Relaxed structures: Pm-3m BaMoO3(110) on P4/mbm Nb3Si2(110)

3 cells of BaMoO3(110) on 2 of Nb3Si2(110), with [1-11] along [001]; the film is strained by +0.2% and −3.7% in the plane and +1.5% along its normal. The learned potential PET-MAD placed the film on the substrate, for up to three pairs of terminations. DFT then relaxed up to 6 Å on each side of the interface, with the rest of the substrate held and the rest of the film rigid, and the same atoms of each slab alone.

The interface (15 Ba, 15 Mo, 36 Nb, 45 O and 24 Si atoms), relaxed in r2SCAN+rVV10:
135
Lattice="6.9948 0 0 0 9.5031 0 0 0 43.2" pbc="T T F"
Si 3.496 5.939 7.514
Si 6.994 5.939 7.514
Si 0 8.319 7.514
Si 3.498 8.319 7.514
Nb 1.749 0.672 7.908
Nb 5.246 0.672 7.908
Nb 1.748 4.081 7.907
Nb 5.245 4.081 7.907
Si 0 2.375 8.728
Si 3.497 2.375 8.728
Nb 1.749 7.127 9.22
Nb 5.246 7.127 9.22
Nb 0 0.001 9.989
Nb 3.497 0.001 9.989
Nb 3.495 4.751 9.989
Nb 6.993 4.751 9.989
Nb 1.748 2.379 10.769
Nb 5.246 2.379 10.769
Si 3.497 7.128 11.154
Si 6.994 7.128 11.154
Si 0 1.167 12.358
Si 3.497 1.167 12.358
Si 0 3.585 12.358
Si 3.497 3.585 12.358
Nb 1.749 5.495 12.358
Nb 5.246 5.495 12.358
Nb 1.749 8.759 12.358
Nb 5.246 8.759 12.358
Si 0 7.127 13.568
Si 3.497 7.127 13.568
Nb 1.749 2.376 13.99
Nb 5.246 2.376 13.99
Nb 0 0 14.734
Nb 3.497 0 14.734
Nb 0 4.752 14.734
Nb 3.497 4.752 14.734
Nb 1.748 7.118 15.445
Nb 5.246 7.127 15.481
Si 0.006 2.377 15.93
Si 3.492 2.377 15.908
Nb 1.751 0.745 17.105
Nb 5.263 0.744 17.089
Nb 1.755 3.992 17.124
Nb 5.227 4.013 17.104
Si 3.504 5.907 17.092
Si 6.975 5.866 17.148
Si 6.982 8.338 17.09
Si 3.519 8.355 17.134
Si 3.546 2.349 18.308
Si 6.948 2.401 18.374
Nb 1.72 7.126 18.511
Nb 5.27 7.092 18.71
Nb 3.531 4.711 19.477
Nb 6.785 9.49 19.497
Nb 3.577 0.02 19.64
Nb 0.009 4.7 19.718
Nb 1.809 2.327 20.109
Nb 5.135 2.479 20.337
Si 3.268 7.13 20.397
Si 0.323 7.212 20.64
O 5.251 0.404 20.944
O 0.515 3.28 21.392
O 3.037 6.18 21.747
Mo 3.697 0.828 22.383
O 4.974 2.42 22.495
Mo 6.222 4.019 22.761
O 2.6 8.721 22.77
Ba 0.3 0.783 22.902
Mo 1.532 7.105 22.944
Ba 5.096 7.214 22.93
Ba 2.704 3.945 22.957
O 0.414 5.536 23.029
O 2.669 1.558 24.153
O 5.019 4.736 24.221
O 0.333 3.124 24.316
O 0.383 7.923 24.328
O 5.094 9.489 24.329
O 2.748 6.371 24.438
Ba 5.052 2.303 25.632
Mo 1.583 2.322 25.705
O 2.752 3.911 25.734
Mo 3.939 5.492 25.737
Ba 2.806 8.725 25.667
O 0.424 0.748 25.751
Ba 0.423 5.482 25.753
O 5.113 7.077 25.765
Mo 6.265 8.671 25.753
O 2.758 1.544 27.149
O 0.422 3.121 27.18
O 5.097 4.692 27.174
O 2.77 6.287 27.209
O 0.443 7.875 27.204
O 5.098 9.466 27.188
Ba 0.412 0.76 28.619
Mo 3.909 0.76 28.618
O 5.075 2.343 28.616
Ba 2.743 3.928 28.619
Mo 6.24 3.927 28.618
O 0.412 5.51 28.616
Mo 1.577 7.095 28.618
Ba 5.075 7.095 28.619
O 2.743 8.678 28.616
O 2.744 1.548 30.065
O 0.409 3.138 30.066
O 5.075 4.716 30.065
O 2.741 6.306 30.066
O 0.412 7.884 30.065
O 5.073 9.474 30.066
O 0.411 0.757 31.528
Mo 1.581 2.339 31.517
Ba 5.056 2.353 31.504
O 2.743 3.924 31.528
Ba 0.392 5.521 31.504
Mo 3.913 5.507 31.517
O 5.074 7.092 31.528
Ba 2.724 8.689 31.504
Mo 6.245 8.675 31.517
O 0.364 3.162 32.886
O 2.696 6.33 32.886
O 5.027 9.497 32.886
O 2.712 1.562 32.99
O 5.044 4.729 32.99
O 0.381 7.897 32.99
Mo 4.047 0.644 34.425
O 5.084 2.335 34.38
Mo 6.378 3.811 34.425
O 0.42 5.503 34.38
Mo 1.715 6.979 34.425
O 2.752 8.67 34.38
Ba 0.461 0.683 34.501
Ba 2.792 3.85 34.501
Ba 5.124 7.018 34.501
O 0.356 3.136 35.748
O 2.687 6.304 35.748
O 5.019 9.471 35.748

The strained slab of Pm-3m BaMoO3(110) alone (15 Ba, 15 Mo and 45 O atoms), relaxed in r2SCAN+rVV10:
75
Lattice="6.9948 0 0 0 9.5031 0 0 0 28" pbc="T T F"
O 0.363 3.03 6.907
O 2.695 6.198 6.907
O 5.026 9.366 6.907
Ba 0.431 0.593 8.086
Ba 2.762 3.761 8.086
Ba 5.094 6.929 8.086
Mo 4.003 0.555 8.195
O 5.045 2.257 8.21
Mo 6.334 3.723 8.195
O 0.382 5.425 8.21
Mo 1.671 6.891 8.195
O 2.714 8.592 8.21
O 2.703 1.47 9.622
O 5.035 4.637 9.622
O 0.372 7.805 9.622
O 0.356 3.097 9.778
O 2.687 6.265 9.778
O 5.019 9.433 9.778
O 0.413 0.669 11.086
Mo 1.59 2.246 11.089
Ba 5.067 2.262 11.103
O 2.745 3.837 11.086
Ba 0.404 5.43 11.103
Mo 3.921 5.414 11.089
O 5.076 7.005 11.086
Ba 2.736 8.598 11.103
Mo 6.253 8.582 11.089
O 2.737 1.47 12.537
O 5.068 4.637 12.537
O 0.405 7.805 12.537
O 0.405 3.056 12.578
O 2.737 6.224 12.578
O 5.068 9.391 12.578
Ba 0.388 0.691 13.998
Mo 3.885 0.691 13.997
O 5.051 2.273 13.995
Ba 2.719 3.858 13.998
Mo 6.217 3.858 13.997
O 0.388 5.441 13.995
Mo 1.553 7.026 13.997
Ba 5.051 7.026 13.998
O 2.719 8.609 13.995
O 2.72 1.479 15.444
O 0.386 3.069 15.445
O 5.052 4.647 15.444
O 2.717 6.237 15.445
O 0.389 7.814 15.444
O 5.049 9.405 15.445
O 0.387 0.687 16.907
Mo 1.558 2.27 16.896
Ba 5.032 2.284 16.883
O 2.719 3.855 16.907
Mo 3.889 5.438 16.896
Ba 0.369 5.452 16.883
O 5.051 7.023 16.907
Ba 2.7 8.62 16.883
Mo 6.221 8.605 16.896
O 0.34 3.093 18.265
O 2.672 6.261 18.265
O 5.003 9.428 18.265
O 2.688 1.493 18.369
O 5.02 4.66 18.369
O 0.357 7.828 18.369
Mo 4.023 0.575 19.804
O 5.06 2.266 19.76
Mo 6.355 3.742 19.804
O 0.397 5.433 19.76
Mo 1.691 6.91 19.804
O 2.728 8.601 19.76
Ba 0.437 0.614 19.88
Ba 2.769 3.781 19.88
Ba 5.1 6.949 19.88
O 0.332 3.067 21.128
O 2.664 6.235 21.128
O 4.995 9.402 21.128

The interface (15 Ba, 15 Mo, 36 Nb, 45 O and 24 Si atoms), relaxed in r2SCAN+rVV10:
135
Lattice="6.9948 0 0 0 9.5031 0 0 0 43.2" pbc="T T F"
Si 3.488 7.126 7.252
Si 6.985 7.126 7.252
Nb 1.752 2.376 7.839
Nb 5.249 2.376 7.839
Nb 3.495 0.04 8.339
Nb 6.993 0.04 8.339
Nb 0.003 4.71 8.342
Nb 3.5 4.71 8.342
Nb 1.748 7.131 9.203
Nb 5.245 7.131 9.203
Si 0.002 2.374 9.592
Si 3.499 2.374 9.592
Si 0.001 5.907 10.727
Si 3.498 5.907 10.727
Si 0 8.349 10.728
Si 3.497 8.349 10.728
Nb 1.749 0.753 10.786
Nb 5.247 0.753 10.786
Nb 1.751 4.001 10.786
Nb 5.249 4.001 10.786
Si 0 2.376 11.959
Si 3.497 2.376 11.959
Nb 1.748 7.128 12.387
Nb 5.246 7.128 12.387
Nb 0 0 13.11
Nb 3.497 0 13.11
Nb 0 4.752 13.11
Nb 3.497 4.752 13.11
Nb 1.749 2.376 13.854
Nb 5.246 2.376 13.854
Si 0 7.127 14.277
Si 3.497 7.127 14.277
Si 0 1.167 15.486
Si 3.497 1.167 15.486
Si 0 3.585 15.486
Si 3.497 3.585 15.486
Nb 1.749 5.495 15.486
Nb 5.246 5.495 15.486
Nb 1.749 8.759 15.486
Nb 5.246 8.759 15.486
Si 0.004 7.126 16.692
Si 3.49 7.119 16.686
Nb 1.755 2.4 17.149
Nb 5.245 2.401 17.15
Nb 6.972 0.013 17.843
Nb 0.008 4.709 17.782
Nb 3.477 4.75 17.9
Nb 3.528 9.494 17.862
Nb 1.747 7.136 18.586
Nb 5.231 7.082 18.561
Si 0.014 2.412 19.164
Si 3.503 2.357 19.167
Nb 1.713 0.674 20.005
Nb 5.336 0.693 20.059
Nb 5.223 4.038 20.149
Si 6.987 5.835 20.057
Nb 1.75 4.047 20.238
Si 6.977 8.205 20.267
Si 3.598 8.338 20.317
Si 3.44 5.992 20.392
Mo 0.076 2.258 21.867
O 6.869 7.689 21.877
O 1.489 0.946 21.992
O 5.121 3.738 22.097
O 5.832 0.69 22.242
O 1.662 3.616 22.272
Mo 3.396 5.037 22.723
Mo 5.368 8.359 23.022
Ba 3.682 1.894 23.055
O 4.468 6.691 23.097
Ba 6.769 5.284 23.22
Ba 1.996 8.246 23.2
O 1.987 5.909 24.436
O 4.243 9.146 24.534
O 6.537 2.803 24.557
O 4.203 4.294 24.589
O 6.617 7.697 24.555
O 1.916 1.121 24.793
Ba 6.643 0.45 25.896
Ba 1.917 3.542 25.867
Mo 5.438 3.539 25.906
Ba 4.287 6.681 25.898
Mo 3.141 0.363 26.02
O 4.287 1.96 26.011
O 6.592 5.156 25.961
Mo 0.817 6.73 25.994
O 2.011 8.262 26.038
O 6.632 2.762 27.403
O 4.299 4.342 27.421
O 1.965 5.903 27.404
O 6.634 7.507 27.428
O 4.328 9.07 27.446
O 1.997 1.151 27.483
O 6.623 0.38 28.85
O 1.96 3.548 28.85
O 4.292 6.716 28.85
Mo 0.794 1.965 28.851
Ba 4.292 1.965 28.852
Mo 3.126 5.133 28.851
Ba 6.623 5.133 28.852
Ba 1.96 8.3 28.852
Mo 5.457 8.3 28.851
O 1.958 1.176 30.299
O 6.624 2.753 30.298
O 4.29 4.344 30.299
O 1.961 5.921 30.298
O 6.621 7.511 30.299
O 4.292 9.089 30.298
Ba 6.604 0.391 31.738
Ba 1.941 3.559 31.738
Ba 4.272 6.726 31.738
Mo 3.13 0.377 31.751
O 4.291 1.962 31.761
Mo 5.461 3.544 31.751
O 6.623 5.13 31.761
Mo 0.798 6.712 31.751
O 1.959 8.297 31.761
O 1.912 1.2 33.119
O 4.244 4.367 33.119
O 6.576 7.535 33.119
O 6.592 2.767 33.224
O 1.929 5.935 33.224
O 4.261 9.102 33.224
O 6.632 0.372 34.614
O 1.969 3.54 34.614
O 4.301 6.708 34.614
Mo 0.932 1.849 34.658
Ba 4.341 1.888 34.734
Mo 3.264 5.017 34.658
Ba 6.672 5.056 34.734
Ba 2.009 8.223 34.734
Mo 5.595 8.184 34.658
O 1.904 1.173 35.982
O 4.236 4.341 35.982
O 6.567 7.509 35.982

The interface (15 Ba, 15 Mo, 36 Nb, 45 O and 24 Si atoms), relaxed in r2SCAN+rVV10:
135
Lattice="6.9948 0 0 0 9.5031 0 0 0 43.2" pbc="T T F"
Si 0 6.14 7.025
Si 3.497 6.14 7.025
Nb 1.75 4.236 7.239
Nb 5.247 4.236 7.239
Si 0 2.38 7.997
Si 3.498 2.38 7.997
Nb 1.749 7.166 8.671
Nb 5.247 7.166 8.671
Nb 0.002 0.028 9.245
Nb 3.5 0.028 9.245
Nb 3.496 4.78 9.347
Nb 6.993 4.78 9.347
Nb 1.749 2.35 10.026
Nb 5.247 2.35 10.026
Si -0.001 7.174 10.492
Si 3.497 7.174 10.492
Si 0.001 1.168 11.629
Si 3.498 1.168 11.629
Si 0 3.56 11.66
Si 3.498 3.56 11.66
Nb 1.75 5.499 11.702
Nb 5.247 5.499 11.702
Nb 1.75 8.775 11.7
Nb 5.248 8.775 11.7
Si 0 7.127 12.86
Si 3.497 7.127 12.86
Nb 1.749 2.376 13.283
Nb 5.246 2.376 13.283
Nb 0 0 14.027
Nb 3.497 0 14.027
Nb 0 4.752 14.027
Nb 3.497 4.752 14.027
Nb 1.749 7.127 14.771
Nb 5.246 7.127 14.771
Si 0 2.376 15.193
Si 3.497 2.376 15.193
Nb 1.734 0.72 16.313
Nb 5.248 0.724 16.331
Nb 5.233 4.01 16.349
Nb 1.76 4.007 16.357
Si 0.011 5.936 16.397
Si 3.496 5.96 16.405
Si 0.001 8.332 16.45
Si 3.494 8.355 16.545
Si 0.022 2.33 17.542
Si 3.459 2.192 17.556
Nb 5.276 7.121 18.047
Nb 1.745 7.136 18.082
Nb 3.548 4.622 18.658
Nb 6.922 4.758 18.719
Nb 0.024 9.486 18.853
Nb 5.207 2.276 19.255
Nb 1.751 2.334 19.378
Nb 3.404 0.037 19.725
Si 3.577 6.915 19.987
Si 6.93 7.271 20.294
Nb 1.71 5.287 20.687
Si 6.92 3.133 20.873
Nb 5.327 5.309 20.968
Si 3.603 3.351 21.053
O 3.441 9.348 21.655
O 6.403 2.59 22.355
O 1.65 5.579 22.578
Ba 5.937 0.214 22.97
Mo 0.146 6.69 23.033
O 5.897 5.123 23.124
O 1.324 8.272 23.195
Mo 4.798 3.465 23.337
Mo 2.556 0.271 23.351
O 3.718 1.819 23.504
Ba 3.634 6.738 23.472
Ba 1.41 3.375 23.676
O 5.978 7.492 24.599
O 3.662 4.322 24.773
O 1.327 1.01 24.866
O 5.992 2.713 24.949
O 3.618 9.009 24.86
O 1.286 5.882 25.043
Ba 6.058 5.067 26.195
Ba 1.327 8.185 26.207
Mo 4.881 8.21 26.23
O 6.015 0.282 26.252
Mo 0.187 1.832 26.271
Ba 3.721 1.852 26.262
O 1.392 3.429 26.342
Mo 2.561 5.043 26.292
O 3.72 6.62 26.281
O 1.359 1.056 27.726
O 6.041 2.648 27.737
O 3.735 4.234 27.716
O 6.048 7.409 27.669
O 3.709 8.993 27.722
O 1.411 5.811 27.767
O 3.688 1.873 29.149
O 6.02 5.041 29.149
O 1.357 8.209 29.149
Mo 2.522 0.29 29.15
Ba 6.02 0.291 29.151
Ba 1.357 3.458 29.151
Mo 4.854 3.458 29.15
Mo 0.191 6.626 29.15
Ba 3.688 6.626 29.151
O 1.357 1.079 30.597
O 6.018 2.669 30.598
O 3.689 4.247 30.597
O 1.355 5.837 30.598
O 6.021 7.415 30.597
O 3.686 9.005 30.598
Mo 0.195 1.87 32.049
Ba 3.669 1.884 32.036
Mo 2.527 5.038 32.049
Ba 6.001 5.052 32.036
Ba 1.338 8.22 32.036
Mo 4.858 8.205 32.049
O 6.02 0.287 32.06
O 1.356 3.455 32.06
O 3.688 6.623 32.06
O 5.972 2.693 33.418
O 1.309 5.861 33.418
O 3.641 9.028 33.418
O 1.326 1.093 33.523
O 3.657 4.26 33.523
O 5.989 7.428 33.523
O 3.697 1.866 34.913
O 6.029 5.033 34.913
O 1.366 8.201 34.913
Mo 2.66 0.175 34.957
Ba 6.069 0.214 35.033
Mo 4.992 3.342 34.957
Ba 1.406 3.381 35.033
Mo 0.329 6.51 34.957
Ba 3.738 6.549 35.033
O 5.964 2.667 36.281
O 1.301 5.835 36.281
O 3.633 9.002 36.281
